Relaxed structures from a DFT study of an adlayer of atomic N on N/Ti-terminated TiN(100)

They can include metastable forms and reference structures, such as a clean host or a free molecule. Learned potentials proposed many of the starting structures, and made any amorphous part.

A slab (N49Ti48), relaxed in rev-vdW-DF2 with the first 48 atoms held:
97
Lattice="10.7848 0 0 -4.148 9.9552 0 0 0 22.5" pbc="T T F"
N 0.01 0 6
Ti 2.084 0.415 6
N 4.158 0.83 6
Ti 6.232 1.244 6
N 8.306 1.659 6
Ti -0.405 2.074 6
N 1.669 2.489 6
Ti 3.743 2.904 6
N 5.817 3.318 6
Ti 7.891 3.733 6
N -0.82 4.148 6
Ti 1.254 4.563 6
N 3.328 4.978 6
Ti 5.402 5.392 6
N 7.476 5.807 6
Ti -1.234 6.222 6
N 0.84 6.637 6
Ti 2.914 7.052 6
N 4.988 7.466 6
Ti 7.062 7.881 6
N -1.649 8.296 6
Ti 0.425 8.711 6
N 2.499 9.126 6
Ti 4.573 9.54 6
Ti 0.01 0 8.115
N 2.084 0.415 8.115
Ti 4.158 0.83 8.115
N 6.232 1.244 8.115
Ti 8.306 1.659 8.115
N -0.405 2.074 8.115
Ti 1.669 2.489 8.115
N 3.743 2.904 8.115
Ti 5.817 3.318 8.115
N 7.891 3.733 8.115
Ti -0.82 4.148 8.115
N 1.254 4.563 8.115
Ti 3.328 4.978 8.115
N 5.402 5.392 8.115
Ti 7.476 5.807 8.115
N -1.234 6.222 8.115
Ti 0.84 6.637 8.115
N 2.914 7.052 8.115
Ti 4.988 7.466 8.115
N 7.062 7.881 8.115
Ti -1.649 8.296 8.115
N 0.425 8.711 8.115
Ti 2.499 9.126 8.115
N 4.573 9.54 8.115
Ti 2.089 0.411 10.222
N 4.16 0.831 10.244
Ti 6.235 1.26 10.229
N 8.311 1.665 10.238
Ti -0.404 2.073 10.222
N 1.679 2.487 10.239
Ti 3.755 2.913 10.211
Ti 7.874 3.744 10.242
N -0.823 4.141 10.238
Ti 1.243 4.557 10.22
N 3.324 4.982 10.236
Ti 5.416 5.383 10.213
Ti -1.248 6.213 10.229
N 0.834 6.637 10.237
Ti 2.907 7.056 10.212
N 4.982 7.468 10.236
Ti 7.058 7.867 10.211
N -1.65 8.293 10.244
Ti 0.426 8.71 10.217
N 2.497 9.13 10.237
Ti 4.574 9.553 10.22
N -4.133 9.947 10.239
N 5.815 3.318 10.264
N 7.476 5.809 10.264
Ti 4.162 0.824 12.238
Ti 8.348 1.573 12.226
Ti 1.682 2.47 12.23
Ti -0.724 4.142 12.226
Ti 3.308 4.992 12.222
Ti 0.84 6.652 12.23
Ti 4.966 7.479 12.222
Ti -1.642 8.294 12.238
Ti 2.485 9.12 12.23
Ti -4.115 9.951 12.23
Ti 5.799 3.342 12.338
N 5.315 5.45 12.304
Ti 7.447 5.815 12.338
N 2.092 0.409 12.384
N 6.243 1.247 12.387
N -0.385 2.061 12.386
N 3.757 2.905 12.38
N 7.975 3.677 12.423
N 1.269 4.564 12.398
N -1.233 6.21 12.387
N 2.903 7.059 12.371
N 7.066 7.868 12.38
N 0.426 8.71 12.389
N 4.578 9.527 12.398
N 7.239 4.168 13.507

A slab (N49Ti48), relaxed in rev-vdW-DF2 with the first 48 atoms held:
97
Lattice="10.7848 0 0 -4.148 9.9552 0 0 0 22.5" pbc="T T F"
N 0.01 0 6
Ti 2.084 0.415 6
N 4.158 0.83 6
Ti 6.232 1.244 6
N 8.306 1.659 6
Ti -0.405 2.074 6
N 1.669 2.489 6
Ti 3.743 2.904 6
N 5.817 3.318 6
Ti 7.891 3.733 6
N -0.82 4.148 6
Ti 1.254 4.563 6
N 3.328 4.978 6
Ti 5.402 5.392 6
N 7.476 5.807 6
Ti -1.234 6.222 6
N 0.84 6.637 6
Ti 2.914 7.052 6
N 4.988 7.466 6
Ti 7.062 7.881 6
N -1.649 8.296 6
Ti 0.425 8.711 6
N 2.499 9.126 6
Ti 4.573 9.54 6
Ti 0.01 0 8.115
N 2.084 0.415 8.115
Ti 4.158 0.83 8.115
N 6.232 1.244 8.115
Ti 8.306 1.659 8.115
N -0.405 2.074 8.115
Ti 1.669 2.489 8.115
N 3.743 2.904 8.115
Ti 5.817 3.318 8.115
N 7.891 3.733 8.115
Ti -0.82 4.148 8.115
N 1.254 4.563 8.115
Ti 3.328 4.978 8.115
N 5.402 5.392 8.115
Ti 7.476 5.807 8.115
N -1.234 6.222 8.115
Ti 0.84 6.637 8.115
N 2.914 7.052 8.115
Ti 4.988 7.466 8.115
N 7.062 7.881 8.115
Ti -1.649 8.296 8.115
N 0.425 8.711 8.115
Ti 2.499 9.126 8.115
N 4.573 9.54 8.115
Ti 2.055 0.372 10.23
N 4.17 0.839 10.232
Ti 6.265 1.249 10.216
Ti -0.397 2.026 10.236
N 1.673 2.503 10.232
Ti 3.754 2.92 10.206
N 5.824 3.314 10.238
Ti 7.9 3.701 10.216
Ti 1.246 4.596 10.216
N 3.322 4.982 10.238
Ti 5.392 5.376 10.206
N 7.472 5.793 10.232
Ti -1.242 6.27 10.236
Ti 2.88 7.047 10.216
N 4.976 7.457 10.232
Ti 7.09 7.924 10.23
Ti 0.378 8.7 10.236
Ti 4.62 9.551 10.236
N 8.326 1.646 10.251
N -0.82 4.148 10.254
N 0.82 6.65 10.251
N -1.655 8.3 10.287
N 2.499 9.126 10.254
N -4.132 9.951 10.287
N 2.187 0.569 12.222
Ti 4.184 0.859 12.213
Ti 1.686 2.524 12.213
Ti 5.827 3.312 12.229
Ti -0.82 4.148 12.239
Ti 3.319 4.984 12.229
Ti 7.459 5.772 12.213
Ti 4.961 7.437 12.213
N 6.959 7.728 12.222
Ti 2.499 9.126 12.239
Ti 8.332 1.642 12.254
Ti 0.814 6.654 12.254
N 6.252 1.237 12.385
N -0.379 2.07 12.398
N 3.757 2.924 12.366
N 7.906 3.718 12.385
N 1.24 4.579 12.385
N 5.389 5.373 12.366
N -1.259 6.226 12.398
N 2.894 7.059 12.385
N 0.412 8.733 12.398
N 4.586 9.518 12.398
Ti -1.76 8.37 12.575
Ti -4.026 9.881 12.576
N -2.893 9.125 13.874

A slab (N52Ti48), relaxed in rev-vdW-DF2 with the first 48 atoms held:
100
Lattice="10.7848 0 0 -4.148 9.9552 0 0 0 22.5" pbc="T T F"
N 0.01 0 6
Ti 2.084 0.415 6
N 4.158 0.83 6
Ti 6.232 1.244 6
N 8.306 1.659 6
Ti -0.405 2.074 6
N 1.669 2.489 6
Ti 3.743 2.904 6
N 5.817 3.318 6
Ti 7.891 3.733 6
N -0.82 4.148 6
Ti 1.254 4.563 6
N 3.328 4.978 6
Ti 5.402 5.392 6
N 7.476 5.807 6
Ti -1.234 6.222 6
N 0.84 6.637 6
Ti 2.914 7.052 6
N 4.988 7.466 6
Ti 7.062 7.881 6
N -1.649 8.296 6
Ti 0.425 8.711 6
N 2.499 9.126 6
Ti 4.573 9.54 6
Ti 0.01 0 8.115
N 2.084 0.415 8.115
Ti 4.158 0.83 8.115
N 6.232 1.244 8.115
Ti 8.306 1.659 8.115
N -0.405 2.074 8.115
Ti 1.669 2.489 8.115
N 3.743 2.904 8.115
Ti 5.817 3.318 8.115
N 7.891 3.733 8.115
Ti -0.82 4.148 8.115
N 1.254 4.563 8.115
Ti 3.328 4.978 8.115
N 5.402 5.392 8.115
Ti 7.476 5.807 8.115
N -1.234 6.222 8.115
Ti 0.84 6.637 8.115
N 2.914 7.052 8.115
Ti 4.988 7.466 8.115
N 7.062 7.881 8.115
Ti -1.649 8.296 8.115
N 0.425 8.711 8.115
Ti 2.499 9.126 8.115
N 4.573 9.54 8.115
N 0.005 0.005 10.229
Ti 2.028 0.373 10.222
N 4.154 0.82 10.24
Ti 6.271 1.276 10.23
Ti -0.397 2.01 10.217
Ti 3.746 2.899 10.215
Ti 7.878 3.708 10.188
N -0.816 4.15 10.235
Ti 1.273 4.551 10.21
N 3.333 4.972 10.248
Ti 5.401 5.394 10.203
N 7.482 5.817 10.229
Ti -1.231 6.267 10.192
N 0.847 6.625 10.232
Ti 2.923 7.044 10.224
Ti 7.077 7.957 10.227
N -1.641 8.288 10.239
Ti 0.39 8.693 10.203
N 2.5 9.122 10.247
N 8.315 1.657 10.273
N 1.665 2.481 10.267
N 5.805 3.326 10.26
N 4.996 7.475 10.267
Ti 4.633 9.563 10.253
N 2.162 0.373 12.238
Ti 4.087 0.785 12.205
Ti -0.827 4.221 12.198
Ti 3.326 4.982 12.243
Ti 7.493 5.802 12.199
Ti 0.85 6.596 12.222
N 7.112 7.811 12.231
Ti 2.427 9.008 12.21
Ti 8.224 1.788 12.332
Ti 5.833 3.339 12.328
N 7.931 3.829 12.296
N 6.157 1.156 12.38
Ti 1.663 2.469 12.35
N 3.727 2.879 12.364
N 1.268 4.548 12.37
N 5.414 5.402 12.375
N -1.209 6.211 12.375
N 2.923 7.022 12.374
Ti 5.046 7.485 12.356
N 0.429 8.672 12.38
N -0.523 2.189 12.503
N 4.417 9.59 12.464
Ti -1.585 8.224 12.659
Ti -3.654 9.604 13.435
N 0.288 1.686 13.507
N 6.58 1.882 13.499
N 5.157 9.057 13.514
N -2.308 8.707 14.274

A slab (N52Ti48), relaxed in rev-vdW-DF2 with the first 48 atoms held:
100
Lattice="10.7848 0 0 -4.148 9.9552 0 0 0 22.5" pbc="T T F"
N 0.01 0 6
Ti 2.084 0.415 6
N 4.158 0.83 6
Ti 6.232 1.244 6
N 8.306 1.659 6
Ti -0.405 2.074 6
N 1.669 2.489 6
Ti 3.743 2.904 6
N 5.817 3.318 6
Ti 7.891 3.733 6
N -0.82 4.148 6
Ti 1.254 4.563 6
N 3.328 4.978 6
Ti 5.402 5.392 6
N 7.476 5.807 6
Ti -1.234 6.222 6
N 0.84 6.637 6
Ti 2.914 7.052 6
N 4.988 7.466 6
Ti 7.062 7.881 6
N -1.649 8.296 6
Ti 0.425 8.711 6
N 2.499 9.126 6
Ti 4.573 9.54 6
Ti 0.01 0 8.115
N 2.084 0.415 8.115
Ti 4.158 0.83 8.115
N 6.232 1.244 8.115
Ti 8.306 1.659 8.115
N -0.405 2.074 8.115
Ti 1.669 2.489 8.115
N 3.743 2.904 8.115
Ti 5.817 3.318 8.115
N 7.891 3.733 8.115
Ti -0.82 4.148 8.115
N 1.254 4.563 8.115
Ti 3.328 4.978 8.115
N 5.402 5.392 8.115
Ti 7.476 5.807 8.115
N -1.234 6.222 8.115
Ti 0.84 6.637 8.115
N 2.914 7.052 8.115
Ti 4.988 7.466 8.115
N 7.062 7.881 8.115
Ti -1.649 8.296 8.115
N 0.425 8.711 8.115
Ti 2.499 9.126 8.115
N 4.573 9.54 8.115
N 0.01 0 10.206
Ti 2.029 0.361 10.218
N 4.152 0.823 10.235
Ti 6.249 1.251 10.218
N 8.313 1.656 10.24
Ti 3.733 2.9 10.193
N 5.809 3.325 10.233
Ti 7.914 3.724 10.225
Ti 1.233 4.564 10.213
N 3.329 4.975 10.239
Ti 5.407 5.413 10.206
N 7.478 5.813 10.24
Ti -1.22 6.241 10.222
Ti 2.914 7.052 10.211
Ti 7.088 7.938 10.247
N -1.641 8.286 10.243
Ti 0.386 8.684 10.207
N 2.495 9.127 10.248
Ti 4.639 9.548 10.249
Ti -0.388 2.028 10.268
N 1.671 2.478 10.259
N -0.82 4.144 10.275
N 0.847 6.636 10.265
N 4.989 7.475 10.27
N 2.138 0.386 12.233
Ti 4.187 0.849 12.208
Ti 8.185 1.717 12.22
Ti 5.789 3.314 12.216
Ti 3.339 4.97 12.222
Ti 7.381 5.779 12.214
N 7.092 7.812 12.249
Ti 2.419 9.126 12.223
N -0.481 2.128 12.334
Ti 1.682 2.453 12.333
N 1.328 4.514 12.293
N -1.311 6.26 12.338
Ti 0.861 6.616 12.335
N 6.2 1.251 12.395
N 3.73 2.889 12.365
N 7.88 3.756 12.4
Ti -0.784 4.203 12.375
N 5.382 5.413 12.387
N 2.901 7.058 12.36
Ti 5.023 7.512 12.356
N 0.424 8.702 12.395
N 4.458 9.601 12.395
Ti -1.603 8.342 12.732
Ti -3.691 9.731 13.428
N 0.206 1.85 13.525
N -0.621 5.893 13.505
N 5.14 9.108 13.51
N -2.385 8.841 14.312

A slab (N54Ti48), relaxed in rev-vdW-DF2 with the first 48 atoms held:
102
Lattice="10.7848 0 0 -4.148 9.9552 0 0 0 22.5" pbc="T T F"
N 0.01 0 6
Ti 2.084 0.415 6
N 4.158 0.83 6
Ti 6.232 1.244 6
N 8.306 1.659 6
Ti -0.405 2.074 6
N 1.669 2.489 6
Ti 3.743 2.904 6
N 5.817 3.318 6
Ti 7.891 3.733 6
N -0.82 4.148 6
Ti 1.254 4.563 6
N 3.328 4.978 6
Ti 5.402 5.392 6
N 7.476 5.807 6
Ti -1.234 6.222 6
N 0.84 6.637 6
Ti 2.914 7.052 6
N 4.988 7.466 6
Ti 7.062 7.881 6
N -1.649 8.296 6
Ti 0.425 8.711 6
N 2.499 9.126 6
Ti 4.573 9.54 6
Ti 0.01 0 8.115
N 2.084 0.415 8.115
Ti 4.158 0.83 8.115
N 6.232 1.244 8.115
Ti 8.306 1.659 8.115
N -0.405 2.074 8.115
Ti 1.669 2.489 8.115
N 3.743 2.904 8.115
Ti 5.817 3.318 8.115
N 7.891 3.733 8.115
Ti -0.82 4.148 8.115
N 1.254 4.563 8.115
Ti 3.328 4.978 8.115
N 5.402 5.392 8.115
Ti 7.476 5.807 8.115
N -1.234 6.222 8.115
Ti 0.84 6.637 8.115
N 2.914 7.052 8.115
Ti 4.988 7.466 8.115
N 7.062 7.881 8.115
Ti -1.649 8.296 8.115
N 0.425 8.711 8.115
Ti 2.499 9.126 8.115
N 4.573 9.54 8.115
Ti 2.022 0.366 10.188
N 4.152 0.823 10.226
Ti 6.252 1.266 10.212
Ti 3.752 2.939 10.2
N 5.834 3.333 10.238
Ti 7.947 3.711 10.204
Ti 1.221 4.572 10.2
Ti 5.377 5.417 10.203
N 7.476 5.804 10.233
Ti -1.23 6.234 10.223
Ti 2.917 7.034 10.217
Ti 7.074 7.933 10.225
N -1.648 8.289 10.238
Ti 0.37 8.686 10.179
N 2.489 9.126 10.239
Ti 4.643 9.548 10.198
N -4.138 9.951 10.19
N 8.313 1.644 10.274
Ti -0.398 2.044 10.315
N 1.684 2.481 10.253
N -0.814 4.144 10.297
N 3.319 4.98 10.266
N 0.836 6.641 10.254
N 4.986 7.481 10.286
N 2.138 0.397 12.236
Ti 4.198 0.812 12.195
Ti 5.761 3.233 12.204
Ti 7.548 5.885 12.181
Ti 2.397 9.118 12.201
Ti 8.22 1.639 12.344
N -0.356 2.008 12.253
Ti 1.777 2.36 12.284
N -1.283 6.244 12.319
Ti 0.807 6.658 12.326
N 2.836 7.103 12.284
N 7.093 7.83 12.255
N 6.213 1.233 12.399
N 3.755 2.885 12.38
N 7.84 3.802 12.425
N 1.333 4.502 12.377
Ti 3.359 5.036 12.354
N 5.47 5.37 12.356
N 0.411 8.693 12.398
N 4.431 9.582 12.391
Ti 5.015 7.532 12.469
Ti -0.775 4.108 12.623
Ti -1.615 8.314 12.668
Ti -3.639 9.761 13.447
N 0.214 1.987 13.492
N 8.479 3.216 13.536
N 0.768 5.082 13.526
N 4.789 5.81 13.508
N 5.187 9.202 13.504
N -2.354 8.819 14.286

A slab (N54Ti48), relaxed in rev-vdW-DF2 with the first 48 atoms held:
102
Lattice="10.7848 0 0 -4.148 9.9552 0 0 0 22.5" pbc="T T F"
N 0.01 0 6
Ti 2.084 0.415 6
N 4.158 0.83 6
Ti 6.232 1.244 6
N 8.306 1.659 6
Ti -0.405 2.074 6
N 1.669 2.489 6
Ti 3.743 2.904 6
N 5.817 3.318 6
Ti 7.891 3.733 6
N -0.82 4.148 6
Ti 1.254 4.563 6
N 3.328 4.978 6
Ti 5.402 5.392 6
N 7.476 5.807 6
Ti -1.234 6.222 6
N 0.84 6.637 6
Ti 2.914 7.052 6
N 4.988 7.466 6
Ti 7.062 7.881 6
N -1.649 8.296 6
Ti 0.425 8.711 6
N 2.499 9.126 6
Ti 4.573 9.54 6
Ti 0.01 0 8.115
N 2.084 0.415 8.115
Ti 4.158 0.83 8.115
N 6.232 1.244 8.115
Ti 8.306 1.659 8.115
N -0.405 2.074 8.115
Ti 1.669 2.489 8.115
N 3.743 2.904 8.115
Ti 5.817 3.318 8.115
N 7.891 3.733 8.115
Ti -0.82 4.148 8.115
N 1.254 4.563 8.115
Ti 3.328 4.978 8.115
N 5.402 5.392 8.115
Ti 7.476 5.807 8.115
N -1.234 6.222 8.115
Ti 0.84 6.637 8.115
N 2.914 7.052 8.115
Ti 4.988 7.466 8.115
N 7.062 7.881 8.115
Ti -1.649 8.296 8.115
N 0.425 8.711 8.115
Ti 2.499 9.126 8.115
N 4.573 9.54 8.115
N 0.004 -0.001 10.186
Ti 2.019 0.364 10.192
N 4.146 0.812 10.222
Ti 6.273 1.288 10.201
N 1.669 2.473 10.248
Ti 3.763 2.914 10.191
Ti 7.897 3.698 10.227
Ti 1.264 4.539 10.188
Ti 5.403 5.375 10.22
N 7.483 5.82 10.237
Ti -1.236 6.255 10.206
N 0.849 6.622 10.244
Ti 2.942 7.036 10.222
Ti 7.07 7.941 10.202
N -1.64 8.284 10.233
Ti 0.388 8.688 10.188
N 2.493 9.117 10.242
Ti 4.63 9.574 10.225
N 8.308 1.661 10.298
Ti -0.414 2.021 10.296
N 5.815 3.328 10.306
N -0.809 4.157 10.268
N 3.327 4.979 10.259
N 4.995 7.483 10.269
N 2.125 0.384 12.232
Ti 4.093 0.758 12.173
Ti 7.557 5.919 12.193
Ti 0.842 6.622 12.229
N 7.112 7.86 12.244
Ti 2.399 9.004 12.2
N 6.155 1.181 12.305
N -0.409 1.996 12.261
Ti 1.689 2.437 12.303
N 3.676 2.789 12.303
Ti 3.298 4.995 12.333
N 7.838 3.848 12.386
Ti -0.761 4.184 12.365
N 1.283 4.555 12.351
N 5.459 5.491 12.377
N -1.199 6.215 12.36
N 2.934 7.034 12.372
Ti 5.053 7.604 12.354
N 0.42 8.678 12.396
N 4.396 9.626 12.419
Ti 8.235 1.744 12.469
Ti 5.681 3.305 12.475
Ti -1.587 8.276 12.669
Ti -3.645 9.698 13.439
N 6.513 1.789 13.524
N 0.197 1.861 13.484
N 8.587 3.497 13.499
N 4.913 4.822 13.504
N 5.152 9.161 13.506
N -2.334 8.774 14.28

A slab (N54Ti48), relaxed in rev-vdW-DF2 with the first 48 atoms held:
102
Lattice="10.7848 0 0 -4.148 9.9552 0 0 0 22.5" pbc="T T F"
N 0.01 0 6
Ti 2.084 0.415 6
N 4.158 0.83 6
Ti 6.232 1.244 6
N 8.306 1.659 6
Ti -0.405 2.074 6
N 1.669 2.489 6
Ti 3.743 2.904 6
N 5.817 3.318 6
Ti 7.891 3.733 6
N -0.82 4.148 6
Ti 1.254 4.563 6
N 3.328 4.978 6
Ti 5.402 5.392 6
N 7.476 5.807 6
Ti -1.234 6.222 6
N 0.84 6.637 6
Ti 2.914 7.052 6
N 4.988 7.466 6
Ti 7.062 7.881 6
N -1.649 8.296 6
Ti 0.425 8.711 6
N 2.499 9.126 6
Ti 4.573 9.54 6
Ti 0.01 0 8.115
N 2.084 0.415 8.115
Ti 4.158 0.83 8.115
N 6.232 1.244 8.115
Ti 8.306 1.659 8.115
N -0.405 2.074 8.115
Ti 1.669 2.489 8.115
N 3.743 2.904 8.115
Ti 5.817 3.318 8.115
N 7.891 3.733 8.115
Ti -0.82 4.148 8.115
N 1.254 4.563 8.115
Ti 3.328 4.978 8.115
N 5.402 5.392 8.115
Ti 7.476 5.807 8.115
N -1.234 6.222 8.115
Ti 0.84 6.637 8.115
N 2.914 7.052 8.115
Ti 4.988 7.466 8.115
N 7.062 7.881 8.115
Ti -1.649 8.296 8.115
N 0.425 8.711 8.115
Ti 2.499 9.126 8.115
N 4.573 9.54 8.115
Ti 2.016 0.368 10.195
N 4.141 0.832 10.221
Ti 6.253 1.257 10.191
N 1.679 2.49 10.239
Ti 3.756 2.936 10.178
N 5.831 3.332 10.231
Ti 7.947 3.701 10.216
Ti 1.235 4.586 10.203
Ti 5.392 5.43 10.211
N 7.482 5.804 10.235
Ti -1.236 6.24 10.211
Ti 7.074 7.928 10.219
N -1.653 8.29 10.241
Ti 0.373 8.688 10.19
Ti 4.625 9.537 10.206
N 6.641 9.942 10.194
N 8.312 1.639 10.276
Ti -0.4 2.021 10.282
N -0.805 4.143 10.299
N 3.324 4.985 10.268
N 0.829 6.64 10.265
Ti 2.917 7.066 10.265
N 4.998 7.483 10.297
N 2.483 9.139 10.26
N 2.116 0.446 12.221
Ti 4.149 0.852 12.184
N -0.375 1.98 12.248
Ti 5.767 3.243 12.19
Ti 7.564 5.867 12.191
N 2.887 7.083 12.241
Ti 8.226 1.645 12.348
Ti 1.736 2.483 12.274
N 1.295 4.593 12.339
Ti 3.341 4.929 12.332
Ti 0.798 6.664 12.325
N 7.114 7.807 12.258
N 0.336 8.748 12.312
Ti 2.328 9.149 12.303
N 6.195 1.237 12.4
N 3.741 2.907 12.377
N 7.842 3.761 12.363
N 5.5 5.37 12.365
N -1.207 6.192 12.4
N 4.406 9.562 12.412
Ti -0.757 4.07 12.475
Ti 5.106 7.552 12.519
Ti -1.639 8.336 12.661
Ti -3.611 9.867 13.447
N 0.191 2.084 13.495
N 8.485 3.283 13.51
N 4.766 5.8 13.48
N 2.387 7.446 13.454
N 5.251 9.271 13.476
N -2.35 8.872 14.277

A slab (N54Ti48), relaxed in rev-vdW-DF2 with the first 48 atoms held:
102
Lattice="10.7848 0 0 -4.148 9.9552 0 0 0 22.5" pbc="T T F"
N 0.01 0 6
Ti 2.084 0.415 6
N 4.158 0.83 6
Ti 6.232 1.244 6
N 8.306 1.659 6
Ti -0.405 2.074 6
N 1.669 2.489 6
Ti 3.743 2.904 6
N 5.817 3.318 6
Ti 7.891 3.733 6
N -0.82 4.148 6
Ti 1.254 4.563 6
N 3.328 4.978 6
Ti 5.402 5.392 6
N 7.476 5.807 6
Ti -1.234 6.222 6
N 0.84 6.637 6
Ti 2.914 7.052 6
N 4.988 7.466 6
Ti 7.062 7.881 6
N -1.649 8.296 6
Ti 0.425 8.711 6
N 2.499 9.126 6
Ti 4.573 9.54 6
Ti 0.01 0 8.115
N 2.084 0.415 8.115
Ti 4.158 0.83 8.115
N 6.232 1.244 8.115
Ti 8.306 1.659 8.115
N -0.405 2.074 8.115
Ti 1.669 2.489 8.115
N 3.743 2.904 8.115
Ti 5.817 3.318 8.115
N 7.891 3.733 8.115
Ti -0.82 4.148 8.115
N 1.254 4.563 8.115
Ti 3.328 4.978 8.115
N 5.402 5.392 8.115
Ti 7.476 5.807 8.115
N -1.234 6.222 8.115
Ti 0.84 6.637 8.115
N 2.914 7.052 8.115
Ti 4.988 7.466 8.115
N 7.062 7.881 8.115
Ti -1.649 8.296 8.115
N 0.425 8.711 8.115
Ti 2.499 9.126 8.115
N 4.573 9.54 8.115
Ti 2.017 0.369 10.196
N 4.145 0.825 10.233
Ti 6.284 1.296 10.197
Ti 3.76 2.924 10.198
Ti 7.92 3.698 10.221
Ti 1.257 4.559 10.184
Ti 5.399 5.407 10.215
N 7.479 5.814 10.242
Ti -1.248 6.25 10.205
N 0.841 6.636 10.234
Ti 2.942 7.037 10.2
Ti 7.063 7.939 10.225
N -1.65 8.29 10.242
Ti 0.372 8.7 10.189
N 2.49 9.12 10.233
Ti 4.626 9.559 10.199
N 6.637 9.949 10.201
N 8.315 1.648 10.301
Ti -0.41 2.017 10.297
N 1.673 2.484 10.254
N 5.82 3.335 10.277
N -0.805 4.151 10.273
N 3.328 4.977 10.258
N 4.99 7.483 10.294
N 2.13 0.408 12.232
Ti 4.092 0.786 12.191
Ti 7.566 5.905 12.208
Ti 0.819 6.626 12.211
Ti 2.408 9.02 12.186
N 6.171 1.167 12.28
N -0.413 1.998 12.277
Ti 1.71 2.474 12.31
Ti 5.75 3.241 12.338
N 7.863 3.797 12.319
N 1.277 4.572 12.347
Ti 3.302 5.018 12.328
N 2.84 7.076 12.293
N 7.108 7.817 12.259
N 3.724 2.889 12.371
Ti -0.761 4.158 12.377
N 5.479 5.369 12.363
N -1.207 6.21 12.366
N 0.413 8.692 12.384
Ti 8.231 1.731 12.483
Ti 5.003 7.509 12.491
N 4.363 9.581 12.489
Ti -1.595 8.287 12.671
Ti -3.622 9.743 13.437
N 6.466 1.768 13.513
N 0.209 1.913 13.501
N 8.537 3.537 13.505
N 4.761 5.77 13.509
N 5.211 9.177 13.506
N -2.325 8.801 14.28

A slab (N56Ti48), relaxed in rev-vdW-DF2 with the first 48 atoms held:
104
Lattice="10.7848 0 0 -4.148 9.9552 0 0 0 22.5" pbc="T T F"
N 0.01 0 6
Ti 2.084 0.415 6
N 4.158 0.83 6
Ti 6.232 1.244 6
N 8.306 1.659 6
Ti -0.405 2.074 6
N 1.669 2.489 6
Ti 3.743 2.904 6
N 5.817 3.318 6
Ti 7.891 3.733 6
N -0.82 4.148 6
Ti 1.254 4.563 6
N 3.328 4.978 6
Ti 5.402 5.392 6
N 7.476 5.807 6
Ti -1.234 6.222 6
N 0.84 6.637 6
Ti 2.914 7.052 6
N 4.988 7.466 6
Ti 7.062 7.881 6
N -1.649 8.296 6
Ti 0.425 8.711 6
N 2.499 9.126 6
Ti 4.573 9.54 6
Ti 0.01 0 8.115
N 2.084 0.415 8.115
Ti 4.158 0.83 8.115
N 6.232 1.244 8.115
Ti 8.306 1.659 8.115
N -0.405 2.074 8.115
Ti 1.669 2.489 8.115
N 3.743 2.904 8.115
Ti 5.817 3.318 8.115
N 7.891 3.733 8.115
Ti -0.82 4.148 8.115
N 1.254 4.563 8.115
Ti 3.328 4.978 8.115
N 5.402 5.392 8.115
Ti 7.476 5.807 8.115
N -1.234 6.222 8.115
Ti 0.84 6.637 8.115
N 2.914 7.052 8.115
Ti 4.988 7.466 8.115
N 7.062 7.881 8.115
Ti -1.649 8.296 8.115
N 0.425 8.711 8.115
Ti 2.499 9.126 8.115
N 4.573 9.54 8.115
Ti 2.046 0.368 10.184
Ti 6.264 1.254 10.191
Ti -0.399 2.021 10.244
Ti 3.756 2.903 10.208
Ti 7.89 3.69 10.204
Ti 1.267 4.57 10.214
Ti 5.377 5.35 10.194
N 7.481 5.818 10.238
Ti -1.219 6.244 10.211
Ti 2.926 7.054 10.191
N 5.006 7.48 10.25
Ti 7.082 7.946 10.186
N -1.627 8.282 10.239
Ti 0.414 8.693 10.178
Ti 4.629 9.569 10.25
N -4.127 9.953 10.165
N 4.156 0.813 10.256
N 8.31 1.662 10.286
N 1.662 2.472 10.261
N 5.811 3.315 10.299
N -0.827 4.152 10.291
N 3.314 4.985 10.302
N 0.84 6.639 10.269
N 2.497 9.126 10.27
N 2.116 0.352 12.227
N -0.444 2.042 12.236
Ti 7.547 5.916 12.185
N 7.105 7.86 12.241
N 4.608 9.605 12.243
Ti 4.114 0.76 12.329
N 6.22 1.294 12.259
Ti 1.621 2.287 12.329
N 3.586 2.912 12.324
N 1.195 4.481 12.349
N 5.428 5.5 12.3
Ti 0.826 6.649 12.347
N 2.972 7.15 12.29
Ti 5.063 7.559 12.318
N 7.747 3.785 12.375
Ti -0.893 4.153 12.404
N -1.215 6.207 12.379
N 0.452 8.694 12.395
Ti 2.473 9.119 12.36
Ti 8.266 1.69 12.482
Ti 5.631 3.35 12.493
Ti 3.268 5.137 12.46
Ti -1.597 8.268 12.663
Ti -3.685 9.627 13.445
N 6.696 0.822 13.484
N 0.11 1.782 13.476
N 4.092 2.353 13.493
N 8.452 3.42 13.539
N 4.982 4.929 13.523
N 1.575 5.192 13.51
N 5.024 9.138 13.478
N -2.358 8.755 14.285
